Relaxed structures from a DFT study of the etch step (*O)2SiF2 + H2(g) → (*O)SiHF2 + *OH (H2 breaking the Si-O back bond) on α-quartz SiO2(0001) with 9.7 geminal silanols per nm²

They can include metastable forms, forms that only their symmetry keeps from distorting, and reference structures, such as a clean host or a free molecule. Many lattices were held, and may come from another functional. Learned potentials proposed many of the starting structures, and made any amorphous part.

A slab (2 F, 28 H, 82 O and 35 Si atoms), relaxed in r2SCAN+rVV10 with the first 56 atoms held:
147
Lattice="12.8783 0 0 -6.4392 11.153 0 0 0 25" pbc="T T F"
O 4.898 0.035 6
H 0.004 0.703 6.009
O 0.299 1.628 6
H 8.283 2.296 6.009
O 8.578 3.221 6
H 3.683 3.89 6.009
O 3.978 4.815 6
H -0.916 5.483 6.009
O -0.621 6.408 6
H 7.363 7.076 6.009
O 7.658 8.001 6
H 2.764 8.669 6.009
O 3.058 9.595 6
H -1.836 10.263 6.009
H 6.634 0.006 6.192
H 2.035 1.599 6.192
H 10.314 3.192 6.192
H 5.714 4.786 6.192
H 1.115 6.379 6.192
H -3.484 7.972 6.192
H 4.794 9.565 6.192
O 7.541 0.274 6.441
O 2.942 1.867 6.441
O -1.658 3.46 6.441
O 6.621 5.053 6.441
O 2.022 6.647 6.441
O -2.578 8.24 6.441
O 5.701 9.833 6.441
Si 4.106 0.968 7.098
Si -0.493 2.562 7.098
Si 7.786 4.155 7.098
Si 3.187 5.748 7.098
Si -1.413 7.341 7.098
Si 6.866 8.935 7.098
Si 2.267 10.528 7.098
O 9.677 0.513 7.697
O 5.077 2.107 7.697
O 0.478 3.7 7.697
O 8.757 5.293 7.697
O 4.157 6.887 7.697
O -0.442 8.48 7.697
O -5.042 10.073 7.697
O -0.869 1.538 8.291
O 7.41 3.131 8.291
O 2.81 4.724 8.291
O -1.789 6.317 8.291
O 6.49 7.911 8.291
O 1.891 9.504 8.291
O -2.709 11.097 8.291
Si 10.744 0.739 8.89
Si 6.144 2.333 8.89
Si 1.545 3.926 8.89
Si -3.054 5.519 8.89
Si 5.225 7.113 8.89
Si 0.625 8.706 8.89
Si -3.974 10.299 8.89
O 6.629 0.907 9.465
O 2.013 2.509 9.501
O 10.296 4.094 9.467
O 5.689 5.687 9.48
O 1.096 7.283 9.476
O -3.51 8.88 9.494
O 4.802 10.479 9.485
O 10.07 1.574 10.098
O 5.465 3.159 10.1
O 0.863 4.761 10.096
O 9.15 6.351 10.099
O 4.561 7.955 10.101
O -0.07 9.528 10.089
O -4.652 11.136 10.101
Si 1.733 1.475 10.712
Si 10.036 3.074 10.694
Si 5.425 4.658 10.698
Si 0.819 6.257 10.693
Si -3.769 7.843 10.709
Si 4.538 9.453 10.705
Si -0.106 11.028 10.67
O 4.869 0.101 11.311
O 0.287 1.678 11.402
O 8.582 3.283 11.366
O 3.968 4.859 11.37
O -0.624 6.466 11.382
O 7.66 8.038 11.396
O 3.08 9.683 11.363
O 7.444 0.089 11.816
O 2.88 1.7 11.839
O -1.682 3.341 11.787
O 6.569 4.899 11.811
O 1.967 6.503 11.805
O -2.621 8.089 11.822
O 5.686 9.683 11.828
Si 4.2 1.018 12.454
Si -0.44 2.616 12.511
Si 7.872 4.222 12.478
Si 3.264 5.819 12.466
Si -1.341 7.385 12.508
Si 6.942 8.95 12.524
Si 2.331 10.602 12.463
O 9.748 0.616 12.967
O 5.25 2.111 12.989
O 8.938 5.317 12.983
O 4.332 6.908 12.972
O -0.281 8.488 13.029
O 0.67 3.658 13.061
O -4.823 9.991 13.083
O 3.806 0.126 13.757
H 1.62 1.309 13.848
O -0.981 1.807 13.793
O 7.415 3.378 13.78
O 2.8 5.001 13.784
O -1.791 6.538 13.802
O 6.47 8.126 13.818
O 1.927 9.73 13.764
H 0.991 0.97 14.044
Si -3.748 10.234 14.239
Si 10.668 0.879 14.283
Si 6.176 2.472 14.275
Si 1.546 4.149 14.328
Si -3.013 5.588 14.298
Si 5.224 7.218 14.299
Si 0.694 8.829 14.277
F -2.963 8.917 14.638
O -2.163 4.315 14.85
O 4.927 10.729 14.9
O 6.92 1.222 14.983
O 5.967 5.953 14.97
O 1.415 7.564 14.978
H 4.513 9.881 15.14
H 6.526 0.349 15.182
O 2.349 3.014 15.195
H 10.279 3.497 15.169
H -0.394 4.824 15.196
H 5.563 5.087 15.183
H 0.967 6.713 15.181
H 8.83 1.598 15.337
O 9.79 1.766 15.34
H 4.295 3.189 15.304
O 5.255 3.355 15.299
O 0.563 5.03 15.285
H 7.99 6.239 15.325
H 3.329 7.863 15.296
O 4.281 8.072 15.323
O -0.155 9.75 15.339
O 8.952 6.241 15.453
H -1.059 9.455 15.502
F -4.373 10.698 15.609
H 1.857 2.379 15.724

A slab (2 F, 28 H, 82 O and 35 Si atoms), relaxed in r2SCAN+rVV10 with the first 56 atoms held:
147
Lattice="12.8783 0 0 -6.4392 11.153 0 0 0 25" pbc="T T F"
O 4.898 0.035 6
H 0.004 0.703 6.009
O 0.299 1.628 6
H 8.283 2.296 6.009
O 8.578 3.221 6
H 3.683 3.89 6.009
O 3.978 4.815 6
H -0.916 5.483 6.009
O -0.621 6.408 6
H 7.363 7.076 6.009
O 7.658 8.001 6
H 2.764 8.669 6.009
O 3.058 9.595 6
H -1.836 10.263 6.009
H 6.634 0.006 6.192
H 2.035 1.599 6.192
H 10.314 3.192 6.192
H 5.714 4.786 6.192
H 1.115 6.379 6.192
H -3.484 7.972 6.192
H 4.794 9.565 6.192
O 7.541 0.274 6.441
O 2.942 1.867 6.441
O -1.658 3.46 6.441
O 6.621 5.053 6.441
O 2.022 6.647 6.441
O -2.578 8.24 6.441
O 5.701 9.833 6.441
Si 4.106 0.968 7.098
Si -0.493 2.562 7.098
Si 7.786 4.155 7.098
Si 3.187 5.748 7.098
Si -1.413 7.341 7.098
Si 6.866 8.935 7.098
Si 2.267 10.528 7.098
O 9.677 0.513 7.697
O 5.077 2.107 7.697
O 0.478 3.7 7.697
O 8.757 5.293 7.697
O 4.157 6.887 7.697
O -0.442 8.48 7.697
O -5.042 10.073 7.697
O -0.869 1.538 8.291
O 7.41 3.131 8.291
O 2.81 4.724 8.291
O -1.789 6.317 8.291
O 6.49 7.911 8.291
O 1.891 9.504 8.291
O -2.709 11.097 8.291
Si 10.744 0.739 8.89
Si 6.144 2.333 8.89
Si 1.545 3.926 8.89
Si -3.054 5.519 8.89
Si 5.225 7.113 8.89
Si 0.625 8.706 8.89
Si -3.974 10.299 8.89
O 6.635 0.913 9.469
O 2.038 2.518 9.504
O 10.308 4.099 9.475
O 5.694 5.69 9.482
O 1.093 7.294 9.51
O -3.498 8.88 9.485
O 4.796 10.475 9.48
O 10.036 1.563 10.078
O 5.467 3.159 10.102
O 0.845 4.764 10.081
O 9.145 6.363 10.097
O 4.541 7.943 10.093
O -0.069 9.548 10.087
O -4.639 11.139 10.104
Si 1.75 1.482 10.712
Si 9.988 3.059 10.671
Si 5.411 4.659 10.695
Si 0.808 6.246 10.71
Si -3.772 7.857 10.705
Si 4.487 9.441 10.682
Si -0.096 11.045 10.686
O 0.281 1.695 11.349
O 8.513 3.291 11.28
O 3.944 4.85 11.343
O 3.021 9.663 11.314
O 4.894 0.15 11.35
O -0.646 6.463 11.386
O 7.663 8.103 11.392
O 7.464 0.111 11.827
O -1.785 3.258 11.827
O 6.537 4.91 11.828
O 1.939 6.452 11.848
O -2.637 8.104 11.834
O 5.598 9.661 11.837
O 2.867 1.7 11.87
Si 7.852 4.203 12.44
Si 4.197 1.042 12.506
Si -0.46 2.606 12.466
Si 3.233 5.737 12.494
Si -1.354 7.39 12.506
Si 6.891 8.986 12.506
Si 2.342 10.589 12.456
O 9.839 0.542 12.947
O 0.542 3.777 12.936
O 8.944 5.287 12.932
O 4.292 6.83 13.021
O -0.291 8.48 13.044
O 5.224 2.119 13.106
O -4.987 10.138 13.064
O 3.768 0.065 13.743
O 7.456 3.338 13.735
O 1.944 9.699 13.747
O -0.848 1.734 13.771
O 2.79 4.84 13.765
O -1.84 6.572 13.813
O 6.474 8.088 13.782
Si 1.475 4.031 14.241
Si -3.945 10.404 14.241
Si 10.767 0.837 14.255
Si 6.258 2.422 14.339
Si -3.05 5.586 14.263
Si 5.214 7.205 14.296
Si 0.724 8.787 14.271
F -3.389 9.033 14.842
O 7.063 1.117 14.869
O 2.026 2.67 14.907
O -2.279 4.33 14.917
O 1.457 7.509 14.934
O 4.986 10.693 14.927
O 5.838 5.882 15.009
H 10.205 3.449 15.112
H 1.029 6.644 15.132
H 4.54 9.853 15.142
H 6.649 0.286 15.167
H 6.792 5.912 15.203
H 8.911 1.555 15.263
O 9.868 1.76 15.268
H -0.354 4.797 15.259
O 0.606 4.977 15.263
H -4.081 7.248 15.35
H 3.339 7.865 15.296
O 4.29 8.084 15.311
H 1.433 2.073 15.371
O 8.831 6.284 15.356
O -0.093 9.691 15.374
H 5.338 4.097 15.464
H -1.006 9.44 15.549
F -4.645 11.101 15.466
O 5.51 3.147 15.562
H 6.975 8.805 16.635
H 7.232 8.214 17.011

A slab (2 F, 28 H, 82 O and 35 Si atoms), relaxed in r2SCAN+rVV10 with the first 56 atoms held:
147
Lattice="12.8783 0 0 -6.4392 11.153 0 0 0 25" pbc="T T F"
O 4.898 0.035 6
H 0.004 0.703 6.009
O 0.299 1.628 6
H 8.283 2.296 6.009
O 8.578 3.221 6
H 3.683 3.89 6.009
O 3.978 4.815 6
H -0.916 5.483 6.009
O -0.621 6.408 6
H 7.363 7.076 6.009
O 7.658 8.001 6
H 2.764 8.669 6.009
O 3.058 9.595 6
H -1.836 10.263 6.009
H 6.634 0.006 6.192
H 2.035 1.599 6.192
H 10.314 3.192 6.192
H 5.714 4.786 6.192
H 1.115 6.379 6.192
H -3.484 7.972 6.192
H 4.794 9.565 6.192
O 7.541 0.274 6.441
O 2.942 1.867 6.441
O -1.658 3.46 6.441
O 6.621 5.053 6.441
O 2.022 6.647 6.441
O -2.578 8.24 6.441
O 5.701 9.833 6.441
Si 4.106 0.968 7.098
Si -0.493 2.562 7.098
Si 7.786 4.155 7.098
Si 3.187 5.748 7.098
Si -1.413 7.341 7.098
Si 6.866 8.935 7.098
Si 2.267 10.528 7.098
O 9.677 0.513 7.697
O 5.077 2.107 7.697
O 0.478 3.7 7.697
O 8.757 5.293 7.697
O 4.157 6.887 7.697
O -0.442 8.48 7.697
O -5.042 10.073 7.697
O -0.869 1.538 8.291
O 7.41 3.131 8.291
O 2.81 4.724 8.291
O -1.789 6.317 8.291
O 6.49 7.911 8.291
O 1.891 9.504 8.291
O -2.709 11.097 8.291
Si 10.744 0.739 8.89
Si 6.144 2.333 8.89
Si 1.545 3.926 8.89
Si -3.054 5.519 8.89
Si 5.225 7.113 8.89
Si 0.625 8.706 8.89
Si -3.974 10.299 8.89
O 6.637 0.916 9.479
O 2.023 2.508 9.494
O 10.302 4.105 9.496
O 5.696 5.691 9.48
O 1.093 7.29 9.5
O -3.478 8.879 9.464
O 4.79 10.474 9.484
O 10.05 1.571 10.085
O 5.464 3.17 10.1
O 0.863 4.766 10.095
O 9.133 6.361 10.088
O 4.542 7.944 10.097
O -0.072 9.538 10.083
O -4.648 11.124 10.102
Si 1.727 1.469 10.696
Si 10.011 3.061 10.697
Si 5.428 4.67 10.703
Si 0.818 6.257 10.714
Si -3.777 7.86 10.68
Si 4.48 9.442 10.69
Si -0.112 11.032 10.678
O 4.85 0.112 11.29
O 0.258 1.655 11.332
O 8.55 3.274 11.35
O 7.645 8.133 11.323
O 3.008 9.664 11.314
O 3.988 4.9 11.398
O -0.631 6.474 11.403
O 7.421 0.086 11.847
O -1.737 3.265 11.835
O 6.575 4.918 11.816
O 1.961 6.491 11.836
O -2.661 8.089 11.826
O 2.845 1.692 11.853
O 5.586 9.663 11.852
Si 4.174 1.005 12.447
Si -0.444 2.557 12.481
Si 7.87 4.219 12.475
Si 3.251 5.81 12.52
Si -1.365 7.41 12.506
Si 6.902 8.983 12.477
Si 2.306 10.559 12.467
O 9.778 0.536 12.965
O 5.235 2.079 12.998
O 0.642 3.641 12.977
O 8.957 5.293 12.979
O -0.345 8.553 13.009
O -4.972 10.131 13.042
O 4.284 6.911 13.087
O 3.768 0.076 13.721
O 6.536 8.051 13.732
O -0.862 1.668 13.764
O 7.406 3.367 13.769
O 2.792 4.916 13.786
O -1.822 6.593 13.823
O 1.917 9.662 13.754
Si -3.941 10.401 14.228
Si 10.724 0.82 14.257
Si 6.181 2.442 14.268
Si 1.538 4.024 14.27
Si -2.993 5.568 14.293
Si 5.312 7.167 14.312
Si 0.655 8.792 14.271
O -2.11 4.298 14.804
O 1.243 7.471 14.943
F -3.389 9.085 14.899
O 6.944 1.209 14.976
O 2.313 2.769 14.971
O 6.055 5.887 14.96
O 4.894 10.662 14.952
H 10.341 3.464 15.1
H 0.806 6.617 15.118
H 4.43 9.82 15.099
H 6.566 0.323 15.166
H -0.383 4.647 15.202
H 5.63 5.025 15.16
H 8.909 1.62 15.287
O 9.869 1.785 15.272
H 4.296 3.146 15.261
O 5.253 3.321 15.296
O 0.577 4.846 15.295
H 7.995 6.131 15.32
O -0.138 9.775 15.335
F 1.784 0.052 15.39
H 1.82 2.039 15.363
O 4.465 8.003 15.435
O 8.955 6.152 15.474
H -1.018 9.481 15.594
H 4.808 7.955 16.332
H 7.352 8.381 16.81
H 6.958 9.014 16.776

A slab (2 F, 28 H, 82 O and 35 Si atoms), relaxed in r2SCAN+rVV10 with the first 56 atoms held:
147
Lattice="12.8783 0 0 -6.4392 11.153 0 0 0 25" pbc="T T F"
O 4.898 0.035 6
H 0.004 0.703 6.009
O 0.299 1.628 6
H 8.283 2.296 6.009
O 8.578 3.221 6
H 3.683 3.89 6.009
O 3.978 4.815 6
H -0.916 5.483 6.009
O -0.621 6.408 6
H 7.363 7.076 6.009
O 7.658 8.001 6
H 2.764 8.669 6.009
O 3.058 9.595 6
H -1.836 10.263 6.009
H 6.634 0.006 6.192
H 2.035 1.599 6.192
H 10.314 3.192 6.192
H 5.714 4.786 6.192
H 1.115 6.379 6.192
H -3.484 7.972 6.192
H 4.794 9.565 6.192
O 7.541 0.274 6.441
O 2.942 1.867 6.441
O -1.658 3.46 6.441
O 6.621 5.053 6.441
O 2.022 6.647 6.441
O -2.578 8.24 6.441
O 5.701 9.833 6.441
Si 4.106 0.968 7.098
Si -0.493 2.562 7.098
Si 7.786 4.155 7.098
Si 3.187 5.748 7.098
Si -1.413 7.341 7.098
Si 6.866 8.935 7.098
Si 2.267 10.528 7.098
O 9.677 0.513 7.697
O 5.077 2.107 7.697
O 0.478 3.7 7.697
O 8.757 5.293 7.697
O 4.157 6.887 7.697
O -0.442 8.48 7.697
O -5.042 10.073 7.697
O -0.869 1.538 8.291
O 7.41 3.131 8.291
O 2.81 4.724 8.291
O -1.789 6.317 8.291
O 6.49 7.911 8.291
O 1.891 9.504 8.291
O -2.709 11.097 8.291
Si 10.744 0.739 8.89
Si 6.144 2.333 8.89
Si 1.545 3.926 8.89
Si -3.054 5.519 8.89
Si 5.225 7.113 8.89
Si 0.625 8.706 8.89
Si -3.974 10.299 8.89
O 6.638 0.912 9.468
O 2.032 2.511 9.491
O 10.297 4.103 9.493
O 5.7 5.69 9.478
O 1.085 7.285 9.496
O -3.501 8.88 9.485
O 4.788 10.472 9.479
O 10.053 1.572 10.088
O 5.472 3.161 10.102
O 0.855 4.759 10.091
O 9.142 6.365 10.095
O 4.544 7.946 10.095
O -0.061 9.539 10.09
O -4.649 11.131 10.099
Si 1.736 1.475 10.695
Si 10.013 3.063 10.7
Si 5.432 4.662 10.695
Si 0.812 6.249 10.707
Si -3.769 7.858 10.707
Si 4.497 9.444 10.691
Si -0.096 11.038 10.677
O 4.874 0.117 11.307
O 0.272 1.678 11.336
O 3.034 9.668 11.339
O 8.554 3.277 11.359
O 3.97 4.859 11.354
O -0.632 6.453 11.405
O 7.672 8.104 11.407
O 7.45 0.106 11.832
O -1.731 3.28 11.829
O 6.569 4.911 11.817
O 1.961 6.478 11.822
O -2.621 8.104 11.822
O 5.623 9.678 11.828
O 2.856 1.693 11.85
Si 4.186 1.018 12.453
Si -0.433 2.584 12.479
Si 7.868 4.223 12.481
Si 3.264 5.791 12.472
Si -1.347 7.396 12.512
Si 6.907 9 12.517
Si 2.336 10.596 12.467
O 9.812 0.566 12.964
O 5.236 2.103 13.001
O 0.643 3.682 12.974
O 8.955 5.301 12.984
O 4.327 6.883 12.985
O -0.279 8.496 13.023
O -4.956 10.146 13.066
O 3.784 0.095 13.733
O -0.841 1.701 13.766
O 7.407 3.378 13.781
O 2.819 4.931 13.771
O -1.826 6.601 13.831
O 6.471 8.138 13.803
O 1.927 9.726 13.77
Si 10.757 0.839 14.264
Si 6.176 2.461 14.278
Si 1.548 4.062 14.259
Si -3 5.576 14.302
Si 5.238 7.214 14.292
Si 0.698 8.814 14.275
Si -3.922 10.419 14.251
O -2.101 4.319 14.816
F -3.353 9.099 14.905
O 4.952 10.689 14.943
O 6.937 1.213 14.97
O 2.286 2.803 14.985
O 5.995 5.953 14.96
O 1.421 7.538 14.955
H 10.362 3.482 15.12
H 0.992 6.675 15.145
H 6.54 0.346 15.185
H -0.346 4.757 15.199
H 5.58 5.097 15.186
H 4.516 9.844 15.156
H 8.932 1.627 15.294
O 9.892 1.791 15.282
H 4.295 3.149 15.287
O 5.25 3.331 15.311
O 0.617 4.948 15.266
H 7.994 6.195 15.339
H 3.339 7.84 15.291
O 4.291 8.053 15.325
O -0.152 9.726 15.348
F 1.815 0.056 15.425
H 1.767 2.121 15.428
O 8.953 6.16 15.483
H -1.056 9.44 15.521
H -0.096 1.554 16.73
H -0.083 2.273 16.929

A slab (2 F, 28 H, 82 O and 35 Si atoms), relaxed in r2SCAN+rVV10 with the first 56 atoms held:
147
Lattice="12.8783 0 0 -6.4392 11.153 0 0 0 25" pbc="T T F"
O 4.898 0.035 6
H 0.004 0.703 6.009
O 0.299 1.628 6
H 8.283 2.296 6.009
O 8.578 3.221 6
H 3.683 3.89 6.009
O 3.978 4.815 6
H -0.916 5.483 6.009
O -0.621 6.408 6
H 7.363 7.076 6.009
O 7.658 8.001 6
H 2.764 8.669 6.009
O 3.058 9.595 6
H -1.836 10.263 6.009
H 6.634 0.006 6.192
H 2.035 1.599 6.192
H 10.314 3.192 6.192
H 5.714 4.786 6.192
H 1.115 6.379 6.192
H -3.484 7.972 6.192
H 4.794 9.565 6.192
O 7.541 0.274 6.441
O 2.942 1.867 6.441
O -1.658 3.46 6.441
O 6.621 5.053 6.441
O 2.022 6.647 6.441
O -2.578 8.24 6.441
O 5.701 9.833 6.441
Si 4.106 0.968 7.098
Si -0.493 2.562 7.098
Si 7.786 4.155 7.098
Si 3.187 5.748 7.098
Si -1.413 7.341 7.098
Si 6.866 8.935 7.098
Si 2.267 10.528 7.098
O 9.677 0.513 7.697
O 5.077 2.107 7.697
O 0.478 3.7 7.697
O 8.757 5.293 7.697
O 4.157 6.887 7.697
O -0.442 8.48 7.697
O -5.042 10.073 7.697
O -0.869 1.538 8.291
O 7.41 3.131 8.291
O 2.81 4.724 8.291
O -1.789 6.317 8.291
O 6.49 7.911 8.291
O 1.891 9.504 8.291
O -2.709 11.097 8.291
Si 10.744 0.739 8.89
Si 6.144 2.333 8.89
Si 1.545 3.926 8.89
Si -3.054 5.519 8.89
Si 5.225 7.113 8.89
Si 0.625 8.706 8.89
Si -3.974 10.299 8.89
O 6.63 0.91 9.475
O 2.051 2.526 9.521
O 10.298 4.107 9.501
O 5.704 5.694 9.48
O 1.089 7.288 9.498
O -3.479 8.888 9.481
O 4.798 10.468 9.461
O 10.052 1.57 10.086
O 5.477 3.162 10.102
O 0.852 4.766 10.089
O 9.141 6.387 10.095
O 4.495 7.931 10.069
O -0.065 9.535 10.09
O -4.658 11.137 10.086
Si 4.431 9.431 10.644
Si 1.743 1.469 10.71
Si 9.999 3.061 10.698
Si 5.43 4.661 10.692
Si 0.831 6.254 10.713
Si -3.742 7.884 10.719
Si -0.131 11.033 10.677
O 2.949 9.704 11.217
O 4.829 0.098 11.281
O 0.259 1.693 11.308
O 8.534 3.274 11.338
O 3.968 4.842 11.353
O -0.593 6.467 11.444
O 7.73 8.224 11.449
O -1.758 3.273 11.844
O 6.566 4.925 11.811
O 1.987 6.478 11.822
O -2.579 8.106 11.818
O 5.493 9.605 11.838
O 7.387 0.099 11.864
O 2.827 1.636 11.908
Si 2.309 10.586 12.413
Si 4.146 0.912 12.496
Si -0.446 2.58 12.461
Si 7.852 4.211 12.471
Si 3.273 5.769 12.481
Si -1.327 7.4 12.545
Si 6.845 9.056 12.514
O 9.791 0.558 12.903
O 0.62 3.667 12.987
O 8.947 5.273 12.986
O 4.345 6.845 13
O -5.22 10.379 13.043
O 5.196 1.992 13.072
O -0.295 8.505 13.121
H -5.824 11.018 13.456
O -0.83 1.631 13.72
O 7.376 3.349 13.746
O 2.005 9.654 13.696
O -2.632 11.054 13.711
O 2.816 4.897 13.767
O -1.836 6.583 13.837
O 6.487 8.134 13.786
Si 10.73 0.802 14.211
Si 6.178 2.414 14.292
Si 1.548 4.031 14.262
Si -3.012 5.564 14.303
Si 5.272 7.195 14.289
Si 0.778 8.798 14.302
H -3.833 8.858 14.515
O -2.126 4.303 14.831
Si -3.485 10.24 14.795
O 4.948 10.639 14.844
O 1.489 7.493 14.942
O 7.005 1.223 15.005
O 2.28 2.761 14.974
O 6.044 5.937 14.952
H 10.337 3.463 15.12
H 1.043 6.643 15.147
H 4.523 9.799 15.101
H 6.695 0.314 15.212
O 9.885 1.745 15.244
H -0.33 4.743 15.226
H 5.63 5.08 15.181
H 8.919 1.597 15.258
H 4.318 3.134 15.31
O 5.273 3.311 15.323
O 0.634 4.923 15.279
H 7.978 6.168 15.338
H 3.38 7.798 15.309
O 4.329 8.026 15.334
H 1.781 2.032 15.361
O 0.109 9.773 15.426
O 8.942 6.199 15.46
F -4.619 11.148 15.456
H -0.784 9.618 15.769
F -2.469 10.099 16.043

A slab (2 F, 28 H, 82 O and 35 Si atoms), relaxed in r2SCAN+rVV10 with the first 56 atoms held:
147
Lattice="12.8783 0 0 -6.4392 11.153 0 0 0 25" pbc="T T F"
O 4.898 0.035 6
H 0.004 0.703 6.009
O 0.299 1.628 6
H 8.283 2.296 6.009
O 8.578 3.221 6
H 3.683 3.89 6.009
O 3.978 4.815 6
H -0.916 5.483 6.009
O -0.621 6.408 6
H 7.363 7.076 6.009
O 7.658 8.001 6
H 2.764 8.669 6.009
O 3.058 9.595 6
H -1.836 10.263 6.009
H 6.634 0.006 6.192
H 2.035 1.599 6.192
H 10.314 3.192 6.192
H 5.714 4.786 6.192
H 1.115 6.379 6.192
H -3.484 7.972 6.192
H 4.794 9.565 6.192
O 7.541 0.274 6.441
O 2.942 1.867 6.441
O -1.658 3.46 6.441
O 6.621 5.053 6.441
O 2.022 6.647 6.441
O -2.578 8.24 6.441
O 5.701 9.833 6.441
Si 4.106 0.968 7.098
Si -0.493 2.562 7.098
Si 7.786 4.155 7.098
Si 3.187 5.748 7.098
Si -1.413 7.341 7.098
Si 6.866 8.935 7.098
Si 2.267 10.528 7.098
O 9.677 0.513 7.697
O 5.077 2.107 7.697
O 0.478 3.7 7.697
O 8.757 5.293 7.697
O 4.157 6.887 7.697
O -0.442 8.48 7.697
O -5.042 10.073 7.697
O -0.869 1.538 8.291
O 7.41 3.131 8.291
O 2.81 4.724 8.291
O -1.789 6.317 8.291
O 6.49 7.911 8.291
O 1.891 9.504 8.291
O -2.709 11.097 8.291
Si 10.744 0.739 8.89
Si 6.144 2.333 8.89
Si 1.545 3.926 8.89
Si -3.054 5.519 8.89
Si 5.225 7.113 8.89
Si 0.625 8.706 8.89
Si -3.974 10.299 8.89
O 6.626 0.911 9.479
O 2.051 2.524 9.513
O 10.3 4.106 9.499
O 5.705 5.693 9.476
O 1.089 7.289 9.503
O -3.487 8.885 9.478
O 4.797 10.468 9.463
O 10.049 1.569 10.086
O 5.481 3.163 10.104
O 0.856 4.764 10.091
O 9.137 6.383 10.093
O 4.504 7.931 10.075
O -0.065 9.537 10.09
O -4.651 11.139 10.089
Si 1.75 1.472 10.706
Si 9.998 3.06 10.695
Si 5.437 4.663 10.691
Si 0.834 6.252 10.717
Si -3.737 7.88 10.718
Si 4.445 9.432 10.651
Si -0.127 11.032 10.683
O 2.964 9.694 11.234
O 4.84 0.099 11.305
O 0.268 1.69 11.313
O 8.536 3.278 11.34
O 3.977 4.843 11.355
O -0.586 6.457 11.454
O 7.742 8.214 11.462
O -1.758 3.266 11.842
O 6.572 4.932 11.81
O 1.991 6.472 11.826
O -2.557 8.102 11.793
O 5.517 9.614 11.834
O 7.402 0.099 11.861
O 2.837 1.656 11.898
Si 2.316 10.581 12.421
Si 4.156 0.944 12.499
Si -0.444 2.581 12.46
Si 7.862 4.225 12.47
Si 3.277 5.764 12.482
Si -1.326 7.397 12.548
Si 6.865 9.059 12.523
O 9.803 0.549 12.913
O 0.616 3.676 12.98
O 8.959 5.286 12.981
O 4.34 6.842 13.015
O -5.203 10.391 13.04
O 5.208 2.036 13.053
O -0.294 8.504 13.119
H -5.818 11.083 13.333
O -0.816 1.623 13.718
O 1.999 9.659 13.709
O -2.633 11.136 13.748
O 7.39 3.368 13.751
O 2.821 4.873 13.762
O -1.826 6.571 13.837
O 6.476 8.15 13.794
Si 10.742 0.8 14.218
Si 6.19 2.431 14.284
Si 1.529 4.05 14.259
Si -2.988 5.536 14.299
Si 5.269 7.207 14.297
Si 0.768 8.805 14.306
F -3.644 8.798 14.432
O -2.07 4.272 14.778
Si -3.492 10.32 14.827
O 4.955 10.649 14.878
O 7.009 1.227 14.983
O 2.206 2.762 15.011
O 6.044 5.955 14.967
O 1.478 7.504 14.957
H 10.387 3.448 15.103
H 4.532 9.801 15.112
H 6.687 0.324 15.197
O 9.9 1.753 15.246
H -0.354 4.764 15.19
H 5.638 5.096 15.194
H 1.027 6.656 15.156
H 8.933 1.614 15.253
H 4.332 3.148 15.31
O 5.287 3.316 15.329
O 0.612 4.941 15.271
H 3.372 7.814 15.31
O 4.321 8.04 15.338
H 8.025 6.165 15.356
O 0.088 9.783 15.424
H -4.663 10.958 15.414
O 8.973 6.038 15.521
H 1.658 2.268 15.627
H -0.802 9.626 15.771
F -2.487 10.204 16.087
